Relaxed surfaces of CaNi3P2 (C2/m)

Miller indices refer to the conventional cell with roughly a = 15.1 Å, b = 3.7 Å, c = 9.2 Å, beta = 106.9°. A slab's termination, or an adsorbate's site, needn't be the most stable one. Unless it was free, the lattice is the bulk crystal's, which may come from another functional.

A (11-3) slab (15 Ca, 45 Ni and 30 P atoms), relaxed in r2SCAN:
90
Lattice="7.719 0 0 2.5536 13.3437 0 0 0 25.7007" pbc="T T F"
P 2.171 9.381 7.556
P 5.519 5.179 7.726
Ca 2.994 6.543 7.759
Ca 6.832 2.706 7.927
P 1.68 3.952 7.886
Ni 2.175 1.815 8.021
Ca 5.599 12.122 8.123
Ni 7.722 5.502 8.24
Ni 2.694 11.425 8.21
Ni 8.238 8.098 8.313
Ni 4.184 9.281 8.34
Ni 8.162 10.567 8.272
Ni 8.511 13.301 8.269
Ni 5.856 7.223 8.406
P 0.591 0.259 8.481
P 4.298 1.418 8.633
Ni 3.8 3.73 8.658
P 6.39 9.424 8.686
P 8.938 11.929 9.851
P 8.593 6.643 9.971
P 4.468 7.77 10.044
Ni 1.416 4.388 10.062
Ni 7.059 0.779 10.405
Ca 2.088 9.215 10.446
Ni 5.078 2.571 10.497
Ca 6.022 5.364 10.533
Ni 6.898 8.231 10.509
Ni 3.389 12.044 10.536
Ni 7.223 13.341 10.453
Ni 4.95 9.938 10.627
Ni 7.262 10.745 10.617
Ca 2.14 1.492 10.658
P 7.455 2.916 10.977
P 3.433 4.121 10.985
Ni 2.87 6.391 11.038
P 5.535 12.156 11.148
P 5.55 1.251 12.176
Ni 8.255 7.023 12.254
P 7.67 9.289 12.396
P 3.644 10.507 12.381
Ni 6.123 3.448 12.74
Ca 8.948 11.912 12.709
Ni 3.789 2.687 12.771
Ni 4.206 5.247 12.847
Ni 3.876 0.066 12.929
Ni 7.692 1.376 12.85
Ca 5.109 8.048 12.85
Ni 6.013 10.849 12.854
Ca 1.27 4.184 12.991
Ni 4.095 12.648 12.961
P 6.575 5.589 13.32
P 2.549 6.807 13.305
Ni 1.963 9.073 13.447
P 2.115 1.502 13.525
P 4.683 3.94 14.552
Ni 7.349 9.705 14.662
P 6.785 11.975 14.716
P 2.763 13.18 14.723
Ca 5.525 1.26 15.042
Ni 2.957 5.351 15.084
Ni 5.269 6.158 15.074
Ni 2.587 0.181 15.203
Ni 2.995 2.756 15.248
Ni 6.829 4.053 15.164
Ni 3.321 7.866 15.191
Ca 4.196 10.732 15.168
Ni 0.606 1.974 15.296
Ca 8.13 6.881 15.254
Ni 8.802 11.708 15.639
P 5.75 8.326 15.657
P 9.345 9.454 15.729
P 1.28 4.168 15.849
P 3.829 6.673 17.015
Ni 6.419 12.367 17.043
P 3.367 1.334 17.068
P 7.074 2.494 17.22
Ni 4.362 8.873 17.295
Ni 1.707 2.795 17.432
Ni 2.056 5.53 17.428
Ni 6.035 6.816 17.36
Ni 1.98 7.998 17.387
Ni 7.525 4.671 17.491
Ni 2.496 10.595 17.46
Ca 4.62 3.975 17.578
Ni 5.49 0.938 17.68
Ca 0.833 0.047 17.774
P 8.539 12.145 17.814
Ca 7.225 9.554 17.942
P 4.699 10.917 17.975
P 8.047 6.716 18.145

A (510) slab (15 Ca, 45 Ni and 30 P atoms), relaxed in r2SCAN with the first 35 atoms held:
90
Lattice="9.1576 0 0 2.1541 11.6416 0 0 0 26.3148" pbc="T T F"
Ni 10.199 8.805 11.129
P 6.959 4.05 11.254
Ca 5.746 1.525 11.505
Ni 6.295 6.204 11.476
P 5.614 8.443 11.59
Ni 7.802 8.359 11.697
Ni 6.5 10.605 11.802
P 0.366 1.104 12.042
Ca 9.158 5.768 12.032
P 8.791 10.433 12.022
Ni 2.658 0.932 12.262
Ni 1.355 3.177 12.367
P 3.543 3.093 12.474
Ni 2.863 5.332 12.588
Ca 3.411 10.012 12.559
P 2.198 7.487 12.81
Ni 8.116 2.732 12.935
Ni 4.579 7.21 13.162
Ni 8.045 0.047 13.39
P 6.959 6.934 13.515
Ni 6.295 9.088 13.737
Ca 5.746 4.409 13.766
P 5.614 11.328 13.851
Ni 7.802 11.244 13.958
Ni 4.346 1.848 14.063
P 6.637 1.676 14.283
P 9.524 3.988 14.303
Ca 9.158 8.652 14.293
Ni 2.658 3.816 14.523
Ni 1.355 6.061 14.628
P 3.543 5.977 14.735
Ca 1.257 1.254 14.82
Ni 2.863 8.217 14.849
P 2.198 10.371 15.071
Ni 8.116 5.616 15.196
Ca 11.295 11.605 7.514
P 2.562 6.989 7.655
Ca 3.473 4.179 7.934
Ni 4.736 6.968 7.873
P 5.598 9.007 7.949
Ni 3.457 9.07 8.031
Ni 5.1 11.148 8.139
P 2.307 1.622 8.196
Ni 4.633 1.372 8.739
Ni 10.422 8.393 8.705
P 6.867 1.22 8.829
Ca 7.97 10.237 9.089
Ni 6.278 3.32 9.241
P 5.662 5.496 9.205
Ni 1.19 5.966 9.158
Ni 6.506 7.717 9.483
Ca 9.148 2.922 9.588
Ni 7.804 5.514 9.616
P 8.759 7.498 9.765
P 2.466 9.914 9.795
Ni 4.843 9.706 10.047
Ni 1.355 0.3 10.101
P 3.545 0.196 10.224
Ni 2.869 2.418 10.317
Ca 3.502 7.092 10.372
P 2.214 4.556 10.518
Ni 10.276 11.501 10.701
Ni 4.594 4.322 10.897
Ni 4.565 10.089 15.425
Ni 8.069 2.876 15.636
P 6.956 9.88 15.814
Ni 4.127 0.363 15.991
Ca 5.66 7.323 15.954
P 3.45 2.585 16.101
Ni 5.637 2.506 16.233
Ni 4.297 4.715 16.293
P 9.556 6.939 16.548
P 6.754 4.436 16.619
Ni 10.501 8.934 16.704
Ni 2.635 6.708 16.837
Ca 9.137 11.581 16.878
P 3.49 8.921 17.119
Ni 2.848 11.095 17.06
Ni 7.97 8.487 17.177
P 9.306 1.552 17.361
Ca 1.091 4.184 17.356
Ni 2.333 1.416 17.546
Ni 7.872 6.082 17.577
P 4.588 1.183 18.086
Ni 3.969 3.274 18.172
Ni 5.687 5.374 18.261
P 3.542 5.428 18.364
Ca 5.659 10.252 18.399
Ni 4.41 7.456 18.453
P 6.582 7.43 18.668

A (51-1) slab (15 Ca, 45 Ni and 30 P atoms), relaxed in r2SCAN:
90
Lattice="9.8637 0 0 -4.4597 10.5339 0 0 0 26.2878" pbc="T T F"
P 5.225 2.072 7.941
Ni 3.774 0.398 7.981
Ca -2.619 8.61 8.144
P -0.124 4.693 8.25
Ni 4.357 8.113 8.157
P 1.718 1.101 8.252
Ca 2.658 5.591 8.279
Ca 8.103 2.395 8.382
Ni 5.465 4.217 8.36
Ni 3.269 2.704 8.586
Ni -2.158 5.446 8.62
P 5.537 6.394 8.584
Ni 0.021 6.816 8.769
P 3.646 10.047 8.848
Ni 2.087 8.454 8.89
P 0.031 9.111 8.957
Ni 6.015 0.402 9.133
Ni 0.963 2.883 9.443
Ni 0.306 0.211 9.779
Ni 5.216 2.664 10.181
P 6.691 4.419 10.249
P 2.957 3.589 10.54
P 1.316 7.12 10.546
Ni 6.709 6.758 10.553
Ca 3.177 0.58 10.694
Ni 4.643 5.118 10.675
Ni -0.904 8.061 10.79
Ca 4.059 8.003 10.876
Ni 7.93 0.398 10.95
Ca -0.461 4.964 11.013
P -3.094 8.986 11.022
P -0.327 2.059 11.081
Ni 1.305 9.345 11.081
P 5.91 1.07 11.432
Ni 7.425 2.842 11.514
Ni 2.405 5.38 11.838
Ni 1.642 2.737 12.17
Ni 6.536 5.155 12.445
P -1.856 6.972 12.527
P 4.396 5.96 12.837
Ni -1.825 9.278 12.91
P 2.683 9.582 12.867
Ca 4.534 3.058 12.99
Ni 5.985 7.63 13
Ca 0 0 13.144
Ni 4.932 0 13.144
Ni -0.581 2.904 13.288
Ca 0.87 7.476 13.298
P 2.721 0.952 13.421
Ni 7.229 1.255 13.378
P 1.008 4.574 13.451
P 7.26 3.562 13.76
Ni -1.132 5.379 13.843
Ni 3.762 7.797 14.118
Ni 2.999 5.154 14.45
Ni -2.021 7.692 14.774
P -0.506 9.464 14.856
Ni 4.099 1.189 15.206
P 5.731 8.475 15.207
P 8.498 1.548 15.266
Ca 5.865 5.569 15.275
Ni -2.526 10.136 15.337
Ca 1.345 2.531 15.411
Ni 6.308 2.473 15.498
Ni 0.76 5.416 15.613
Ca 2.227 9.954 15.594
P 4.088 3.414 15.742
Ni -1.305 3.776 15.735
P 2.447 6.945 15.747
P -1.287 6.115 16.039
Ni 0.188 7.87 16.107
Ni 5.098 10.323 16.508
Ni 4.441 7.65 16.844
Ni -0.611 10.132 17.155
P 5.373 1.423 17.33
P 1.758 0.487 17.44
Ni 3.317 2.08 17.398
Ni 5.382 3.717 17.518
P -0.133 4.14 17.704
Ni 7.562 5.088 17.668
Ni 2.135 7.83 17.701
Ni -0.061 6.317 17.928
Ca -2.699 8.139 17.906
Ca 2.746 4.943 18.009
P 5.528 5.841 18.038
P 3.686 9.433 18.036
Ca 8.023 1.924 18.144
Ni 1.047 2.421 18.131
P 0.179 8.462 18.347
Ni 1.63 10.136 18.307

A (51-2) slab (15 Ca, 45 Ni and 30 P atoms), relaxed in r2SCAN with the first 32 atoms held:
90
Lattice="10.1976 0 0 4.9722 10.6236 0 0 0 25.9073" pbc="T T F"
Ni 7.447 8.506 10.942
Ni 11.344 6.988 11.013
Ca 4.041 0.456 11.142
P 5.369 2.998 11.313
Ni 4.826 5.28 11.262
P 1.626 2.083 11.371
Ni 11.452 4.374 11.36
P 9.745 8.428 11.722
Ca 8.881 5.673 11.96
P 8.016 2.919 12.197
P 5.938 9.263 12.548
Ni 6.309 6.973 12.56
P 12.392 8.348 12.607
Ni 12.935 6.067 12.658
Ca 8.748 0.266 12.778
Ni 6.417 4.358 12.907
Ni 10.314 2.84 12.978
Ni 6.065 1.78 13.072
Ni 1.816 0.719 13.167
Ni 10.686 9.825 13.238
Ca 3.383 3.293 13.367
P 4.71 5.835 13.538
Ni 4.168 8.116 13.487
P 11.165 4.92 13.596
Ni 10.794 7.21 13.585
P 4.115 0.641 13.947
Ca 8.222 8.51 14.185
P 7.357 5.756 14.422
P 6.762 0.561 14.832
P 10.505 1.476 14.773
Ni 5.65 9.81 14.785
Ni 12.277 8.903 14.883
Ca 4.972 10.609 7.519
P 4.016 7.913 7.798
Ca 4.902 5.222 8.118
P 3.396 2.704 8.164
P 7.3 3.557 8.24
Ni 3.921 0.523 8.373
Ni 7.676 1.392 8.361
Ni 12.715 9.376 8.492
Ni 12.505 6.804 8.719
Ni 6.16 8.004 8.745
Ni 12.125 4.245 8.804
Ca 9.641 8.236 8.754
P 5.991 0.129 8.94
Ni 5.433 2.42 8.987
Ni 8.273 5.481 8.998
P 7.22 9.901 9.137
Ni 1.934 1.556 9.256
P 10.466 5.646 9.297
Ca 9.614 2.897 9.729
P 8.649 0.135 9.972
P 6.625 6.432 10.26
Ni 3.422 3.247 10.433
Ni 6.932 4.101 10.41
P 2.878 5.512 10.388
Ca 4.161 8.065 10.603
Ni 0.735 0.015 10.773
Ni 7.012 1.496 10.764
Ni 11.672 9.587 10.835
Ca 8.08 3.117 15.01
Ni 9.636 5.682 15.249
Ni 5.762 7.197 15.177
Ni 5.434 4.595 15.31
Ni 5.093 2.063 15.398
Ni 11.379 3.566 15.367
Ca 12.934 6.119 15.52
Ni 8.709 0.296 15.709
Ni 10.166 10.076 15.714
P 14.221 8.659 15.756
P 10.475 7.75 15.896
P 3.425 3.432 16.224
Ca 2.48 0.702 16.497
Ni 10.167 2.01 16.842
P 6.636 8.545 16.86
P 9.936 4.261 17.039
Ni 6.703 1.146 17.145
Ni 8.826 8.734 17.149
P 6.16 3.449 17.186
Ni 4.952 9.921 17.35
Ca 7.488 5.958 17.413
Ni 10.974 6.172 17.392
Ni 4.56 7.373 17.433
Ni 4.36 4.817 17.626
Ni 4.499 2.202 17.786
Ni 8.218 3.046 17.78
P 4.856 0.016 17.868
P 8.729 0.866 17.965
Ca 12.203 8.948 18.046
P 13.079 6.226 18.3

A (100) slab (6 Ca, 18 Ni and 12 P atoms), relaxed in r2SCAN with the first 13 atoms held:
36
Lattice="3.6648 0 0 0 9.1576 0 0 0 28.2286" pbc="T T F"
Ni 0 6.5 11.381
Ni 1.832 4.812 12.234
P 1.832 2.52 12.513
Ni 0 1.112 12.815
Ca 1.832 7.9 13.196
P 0 5.697 13.4
Ni 0 3.509 13.536
Ni 1.832 5.017 14.692
P 0 9.114 14.951
Ca 1.832 2.154 15.399
Ni 0 6.733 15.399
P 0 4.352 15.847
Ni 1.832 8.449 16.105
Ni 0 3.464 7.443
P 1.832 7.074 7.801
P 1.832 2.564 7.931
Ca 0 0.251 8.048
Ni 1.832 4.814 8.252
Ni 0 6.389 8.922
Ni 1.832 7.844 10.015
P 1.832 5.659 10.239
Ca 0 3.293 10.268
P 0 8.796 11.028
Ni 1.832 0.88 11.08
Ni 0 0.765 17.247
P 0 7.761 17.436
Ca 1.832 5.585 17.597
Ni 0 3.182 17.864
P 1.832 1.755 18.237
Ni 1.832 8.616 18.576
Ni 1.832 3.415 19.608
Ni 0 7.121 19.606
P 0 4.581 19.841
Ca 0 1.038 20.416
Ni 1.832 5.693 20.423
P 1.832 7.888 20.662

A (201) slab (18 Ca, 54 Ni and 36 P atoms), relaxed in r2SCAN:
108
Lattice="7.3295 0 0 -1.8324 13.3993 0 0 0 29.8084" pbc="T T F"
Ca 3.664 3.644 7.601
Ca 0 3.655 7.587
Ca 3.665 7.758 7.648
P 1.835 5.656 8.342
P 5.494 5.655 8.342
Ni -0.001 0.537 8.475
Ni 3.666 0.549 8.482
P 1.826 1.768 8.553
P 5.503 1.769 8.554
Ni 0 5.681 9.65
Ni 1.848 10.047 9.619
Ni 5.482 10.046 9.619
Ni 3.665 5.653 9.697
Ni 1.815 7.594 9.784
Ni 5.515 7.593 9.784
P 1.831 12.209 9.865
P 5.498 12.207 9.866
Ni 1.825 3.805 9.953
Ni 5.504 3.805 9.953
Ni 1.832 0.18 10.116
Ni 5.498 0.181 10.12
P 0 8.955 10.109
P 3.665 8.99 10.213
Ni 0 2.084 10.337
Ni 3.665 2.093 10.339
Ni 0 11.195 10.91
Ni 3.665 11.215 10.941
P 1.826 5.794 11.079
P 5.504 5.794 11.079
P 1.832 2.092 11.59
P 5.498 2.092 11.591
Ni 0 7.169 11.607
Ni 3.665 7.177 11.611
Ca 0 0.021 12.473
Ca 3.665 0.023 12.471
Ca 0 4.061 12.474
Ca 3.665 4.064 12.474
Ca 1.822 9.338 12.461
Ca 5.507 9.338 12.461
Ni 1.828 6.214 13.227
Ni 5.502 6.214 13.226
P 0 11.318 13.276
P 3.664 11.319 13.283
P 0 7.58 13.751
P 3.665 7.583 13.752
Ni 1.832 2.259 14.044
Ni 5.497 2.258 14.046
Ni 1.832 11.381 14.603
Ni 5.497 11.381 14.603
P 1.832 4.419 14.713
P 5.497 4.419 14.713
Ni 0 13.27 14.785
Ni 3.665 13.27 14.792
Ni 0 9.534 14.904
Ni 3.665 9.534 14.904
Ni 0 5.798 15.024
Ni 3.665 5.798 15.016
P 0 1.25 15.095
P 3.665 1.249 15.095
Ni 1.833 7.687 15.206
Ni 5.497 7.686 15.206
Ni 0 3.41 15.765
Ni 3.664 3.41 15.763
P 0 11.487 16.057
P 3.665 11.485 16.056
P 0 7.75 16.532
P 3.665 7.749 16.526
Ni 1.828 12.853 16.582
Ni 5.502 12.854 16.582
Ca 1.832 1.607 17.335
Ca 5.497 1.605 17.334
Ca 1.833 5.647 17.336
Ca 5.497 5.646 17.337
Ca 1.822 9.73 17.348
Ca 5.507 9.73 17.348
P 0.001 3.577 18.219
P 3.664 3.576 18.218
Ni 0 11.898 18.201
Ni 3.665 11.89 18.197
P 1.826 13.274 18.729
P 5.504 13.274 18.729
Ni 0 7.873 18.899
Ni 3.665 7.853 18.867
Ni 1.832 3.585 19.472
Ni 5.497 3.576 19.47
P 3.665 10.078 19.596
Ni 0.001 5.489 19.692
Ni 3.664 5.487 19.688
P 0 10.113 19.699
Ni 0.007 1.863 19.855
Ni 3.657 1.863 19.855
P 1.832 6.861 19.942
P 5.498 6.858 19.944
Ni 1.815 11.475 20.025
Ni 5.515 11.474 20.024
Ni 5.497 0.016 20.111
Ni 1.848 9.022 20.189
Ni 5.482 9.021 20.19
Ni 0 13.387 20.159
P 0.006 3.9 21.256
P 3.659 3.899 21.254
Ni 1.834 5.131 21.333
Ni 5.496 5.12 21.327
P 3.667 0.013 21.466
P 7.327 0.013 21.466
Ca 1.832 2.013 22.222
Ca 5.498 2.024 22.207
Ca 3.665 11.31 22.161

A (511) slab (15 Ca, 45 Ni and 30 P atoms), relaxed in r2SCAN with the first 32 atoms held:
90
Lattice="9.8637 0 0 -1.4041 11.7556 0 0 0 25.1249" pbc="T T F"
Ni 3.311 9.233 10.637
Ca 0.444 7.736 10.698
Ni 1.296 3.104 10.798
P -0.002 4.961 10.772
P 2.609 1.168 10.936
Ni 5.202 7.473 10.925
Ni 7.427 8.619 10.898
P 5.439 9.736 11.379
Ni 2.209 5.387 11.668
Ca 7.14 5.387 11.668
P 8.842 1.038 11.956
Ni 6.854 2.155 12.437
Ni 9.079 3.301 12.41
P 1.808 9.606 12.399
Ni 3.121 7.67 12.537
Ca 3.973 3.038 12.637
P 4.419 5.813 12.563
Ni 3.354 0.17 12.716
Ni 1.106 1.542 12.698
Ca -0.918 10.43 12.777
Ni -0.065 5.798 12.877
P 8.5 7.654 12.851
P 1.247 3.862 13.015
Ni 3.84 10.167 13.004
Ni 6.065 11.313 12.977
P 5.481 0.674 13.457
Ni 0.847 8.081 13.746
Ca 5.779 8.081 13.746
P 7.481 3.732 14.035
P 1.851 0.544 14.478
Ni 5.492 4.849 14.516
Ni 7.718 5.995 14.489
Ca 8.458 11.666 7.492
P 0.288 7.449 7.876
Ni 5.02 0.102 7.954
P 4.595 4.205 8.239
P 7.155 0.455 8.264
Ni 5.89 2.363 8.428
Ca 1.823 4.998 8.434
Ca 5.316 9.362 8.379
Ni 0.483 9.63 8.413
Ni 4.645 6.436 8.641
Ni 2.352 8.004 8.553
Ni 8.287 8.384 8.583
P 1.431 2.159 8.674
Ni 2.702 0.366 8.772
P 2.529 10.221 8.762
Ni 6.517 4.827 9.041
Ni 8.822 6.015 9.123
P 6.747 7 9.254
Ca 8.527 2.739 9.429
Ni 3.585 2.639 9.566
P -1.106 10.133 9.88
P 3.181 6.899 10.221
Ni 0.583 0.618 10.33
Ni 6.819 11.218 10.36
P 5.776 3.159 10.465
Ni 4.367 4.877 10.535
Ca 5.393 0.334 10.58
Ni 1.067 10.618 10.647
Ca 2.552 5.726 14.634
Ni 1.684 10.361 14.61
P 3.014 8.553 14.664
Ni 1.99 2.853 14.763
Ni -0.269 4.262 14.795
Ca 9.001 1.402 14.886
Ni 8.513 8.603 14.871
P 7.083 10.336 14.906
Ni 6.133 2.216 15.04
Ni 3.874 1.104 15.107
P -0.14 6.59 15.201
P 4.212 3.308 15.619
Ni -0.593 10.811 15.808
P 6.163 6.483 16.14
Ca 4.268 10.73 16.101
Ni 4.056 7.48 16.273
Ni 6.367 8.655 16.364
Ni 1.688 1.371 16.592
P 0.525 3.276 16.614
P 1.489 11.314 16.686
Ni 4.599 5.149 16.774
Ni 8.251 7.039 16.774
P 7.13 1.25 16.92
Ni 2.564 3.882 16.941
Ni 0.674 5.48 16.88
Ni 6.916 11.144 16.897
Ca 1.179 8.494 17.011
Ca 7.51 4.035 17.089
P 8.276 9.289 17.165
P 2.746 6.042 17.489

A (001) slab (12 Ca, 36 Ni and 24 P atoms), relaxed in r2SCAN with the first 36 atoms held:
72
Lattice="7.3295 0 0 -1.8324 7.4984 0 0 0 32.5631" pbc="T T F"
Ni 0 0.146 12.156
Ni 3.665 0.146 12.156
Ca 0 3.09 12.467
Ca 3.665 3.09 12.467
P 1.832 1.061 13.125
P 5.497 1.061 13.125
Ni 0 6.104 13.269
Ni 3.665 6.104 13.269
P 1.832 4.839 13.922
P 5.497 4.839 13.922
Ni 1.832 2.774 14.846
Ni 5.497 2.774 14.846
Ca 0 0 15.102
Ca 3.665 0 15.102
Ni 0 4.724 15.357
Ni 3.665 4.724 15.357
P 0 2.659 16.282
P 3.665 2.659 16.282
Ni 1.832 1.395 16.935
Ni 5.497 1.395 16.935
P 0 6.438 17.078
P 3.665 6.438 17.078
Ca 1.832 4.408 17.736
Ca 5.497 4.408 17.736
Ni 1.832 7.353 18.047
Ni 5.497 7.353 18.047
Ni 0 2.268 18.557
Ni 3.665 2.268 18.557
P 1.832 0.896 19.07
P 5.497 0.896 19.07
Ni 0 6.183 19.487
Ni 3.665 6.183 19.487
P 0 3.971 19.905
P 3.665 3.971 19.905
Ni 1.832 2.6 20.418
Ni 5.497 2.6 20.418
P 3.666 4.5 7.676
Ni 1.727 3.687 8.177
Ni 5.608 3.692 8.178
P 1.81 1.45 8.411
P 5.523 1.467 8.415
Ca 1.85 6.848 8.737
Ca 5.482 6.827 8.731
Ni 3.663 2.458 9.194
Ni 0.005 2.368 9.364
Ni 0.002 4.773 9.923
Ni 3.658 4.804 9.917
P 1.827 3.513 10.309
P 5.502 3.521 10.308
Ni 1.876 1.29 10.726
Ni 5.452 1.303 10.723
P 0.004 6.579 11.089
P 3.662 6.601 11.102
Ni 1.829 5.24 11.662
Ni 5.499 5.249 11.656
Ni 5.498 5 20.95
Ni 1.832 4.993 20.958
Ca 0.007 0.426 21.166
Ca 3.659 0.405 21.161
P -0.008 5.882 21.92
P 3.673 5.875 21.925
Ni 0.028 3.519 22.103
Ni 3.642 3.539 22.097
P 5.486 2.172 22.654
P 1.841 2.266 22.712
Ni 1.69 0.033 23.45
Ni 5.647 0.006 23.45
Ni 3.666 1.6 23.638
Ni -0.014 1.82 23.83
Ca 5.505 4.76 23.94
Ca 1.82 5.361 23.969
P 5.503 7.371 24.783

A (010) slab (18 Ca, 54 Ni and 36 P atoms), relaxed in r2SCAN:
108
Lattice="9.1576 0 0 4.3082 14.3646 0 0 0 24.1819" pbc="T T F"
Ca 0 0 7.333
Ca 3.489 2.347 7.322
Ca 9.977 12.018 7.322
P 8.753 2.974 7.524
P 5.702 5.204 7.479
P 9.072 6.798 7.501
P 4.394 7.567 7.501
P 7.764 9.16 7.479
P 4.712 11.39 7.524
Ni 6.733 7.182 7.57
Ni 6.301 0.76 7.693
Ni 6.547 3.211 7.659
Ni 3.569 5.444 7.737
Ni 9.897 8.921 7.737
Ni 6.919 11.153 7.659
Ni 7.164 13.605 7.693
Ni 10.145 4.767 7.822
Ni 3.321 9.598 7.822
P 2.175 0.573 9.213
P 11.29 13.792 9.213
Ni 4.579 0 9.318
P 5.612 2.052 9.318
Ni 1.087 2.592 9.251
P 2.508 4.326 9.346
P 10.958 10.038 9.346
Ni 12.379 11.772 9.251
P 7.853 12.313 9.318
Ni 7.836 1.917 9.38
Ni 4.814 4.067 9.362
Ca 7.862 5.027 9.362
Ni 5.105 6.522 9.429
Ca 2.154 7.182 9.394
Ni 8.361 7.842 9.429
Ca 5.603 9.337 9.362
Ni 8.652 10.298 9.362
Ni 5.63 12.447 9.38
Ca 0 0 11.09
Ni 6.311 0.676 11.064
Ca 3.391 2.235 11.146
Ca 10.075 12.13 11.146
Ni 7.155 13.688 11.064
P 8.82 2.884 11.154
Ni 6.464 3.155 11.175
Ni 10.264 4.616 11.198
P 5.691 5.193 11.216
P 9.117 6.746 11.234
P 4.349 7.619 11.234
P 7.775 9.171 11.216
Ni 3.202 9.749 11.198
Ni 7.002 11.21 11.175
P 4.646 11.481 11.154
Ni 3.508 5.321 11.256
Ni 6.733 7.182 11.292
Ni 9.958 9.043 11.256
Ni 4.579 0 12.89
P 2.195 0.437 12.948
Ni 7.804 1.861 12.926
Ni 5.662 12.504 12.926
P 11.271 13.928 12.948
P 5.621 1.989 12.966
Ni 1.047 2.566 12.984
Ni 4.848 4.028 13.007
P 2.492 4.298 13.028
Ca 7.921 4.947 13.035
Ca 5.545 9.417 13.035
P 10.974 10.066 13.028
Ni 8.618 10.337 13.007
Ni 12.418 11.798 12.984
P 7.845 12.376 12.966
Ni 5.001 6.506 13.118
Ca 2.154 7.182 13.092
Ni 8.465 7.859 13.118
Ca 0 0 14.788
Ni 6.207 0.66 14.753
Ca 3.449 2.155 14.82
P 8.804 2.856 14.836
Ni 6.498 3.116 14.82
Ni 3.476 5.265 14.802
Ni 9.99 9.1 14.802
Ni 6.968 11.249 14.82
P 4.662 11.509 14.836
Ca 10.017 12.209 14.82
Ni 7.259 13.704 14.753
Ni 10.225 4.59 14.93
P 5.699 5.13 14.864
Ni 6.733 7.182 14.864
P 7.767 9.234 14.864
Ni 3.241 9.775 14.93
P 9.136 6.609 14.969
P 4.33 7.755 14.969
Ni 7.743 1.738 16.445
Ni 1.167 2.416 16.36
Ni 12.299 11.949 16.36
Ni 5.723 12.626 16.445
Ni 4.765 3.971 16.523
Ni 5.01 6.422 16.488
Ni 8.455 7.942 16.488
Ni 8.701 10.394 16.523
Ni 4.579 0 16.612
P 2.24 0.385 16.681
P 5.61 1.978 16.703
P 2.558 4.208 16.658
P 10.907 10.157 16.658
P 7.856 12.387 16.703
P 11.226 13.98 16.681
Ca 2.154 7.182 16.849
Ca 7.823 4.836 16.86
Ca 5.643 9.529 16.86

A (310) slab (12 Ca, 36 Ni and 24 P atoms), relaxed in r2SCAN with the first 26 atoms held:
72
Lattice="9.1576 0 0 2.1541 9.0446 0 0 0 26.6343" pbc="T T F"
Ni 6.295 0.561 11.718
Ni 3.509 6.452 11.825
P 5.697 6.344 11.907
Ni 1.042 3.166 12.032
Ca 0 0 12.148
Ni 10.27 5.879 12.263
P 5.614 2.701 12.388
Ni 7.802 2.593 12.471
Ni 5.017 8.484 12.577
Ni 6.5 4.741 13.134
P 2.198 1.47 13.33
P 8.791 4.519 13.304
Ca 7.9 7.295 13.487
Ni 4.579 1.114 13.603
Ca 3.411 3.977 13.719
P 6.959 0.758 13.875
P 2.52 6.753 13.902
Ni 4.812 6.531 14.071
Ni 6.295 2.788 14.628
Ni 3.509 8.679 14.735
P 5.697 8.571 14.817
Ni 10.199 5.393 14.942
Ca 9.158 2.227 15.058
Ni 10.27 8.106 15.173
P 5.614 4.928 15.298
Ni 7.802 4.82 15.381
P 4.606 5.802 7.555
Ca 8.005 2.649 7.689
Ca 5.629 8.484 7.798
P 8.994 5.313 8.041
Ni 6.825 5.556 7.969
P 2.532 2.283 8.175
Ni 4.724 2.147 8.421
Ni 8.484 7.34 8.831
Ni 3.503 4.242 8.935
Ca 2.153 6.858 8.924
P 5.659 4.074 8.961
P 5.679 0.418 9.306
Ni 1.071 3.651 9.299
Ni 1.165 0.997 9.38
Ni 7.82 0.38 9.731
Ni 4.997 6.269 9.705
Ni 6.49 2.477 10.197
P 8.792 2.279 10.399
P 4.348 8.294 10.373
Ca 7.905 5.045 10.603
Ni 6.757 7.933 10.679
Ca 3.474 1.731 10.85
P 2.489 4.583 10.947
P 9.138 7.584 10.942
Ni 4.842 4.304 11.147
Ni 2.952 1.681 15.482
Ni 6.473 6.938 15.993
P 8.849 6.672 16.215
Ca 5.694 0.509 16.332
P 2.137 3.715 16.272
Ni 4.612 3.324 16.507
Ca 3.366 6.233 16.789
P 2.553 9.018 16.805
P 6.904 3.022 16.906
Ni 4.833 8.735 17.027
Ni 1.358 1.828 17.456
Ni 6.216 5.049 17.504
Ni 10.059 7.886 17.623
Ni 7.99 1.298 17.784
P 3.573 1.676 17.811
Ni 7.872 7.048 18.116
Ni 2.874 3.642 18.242
Ca 9.103 4.366 18.207
P 5.735 7.092 18.203
Ni 6.6 9.02 18.809
P 8.764 8.978 18.963
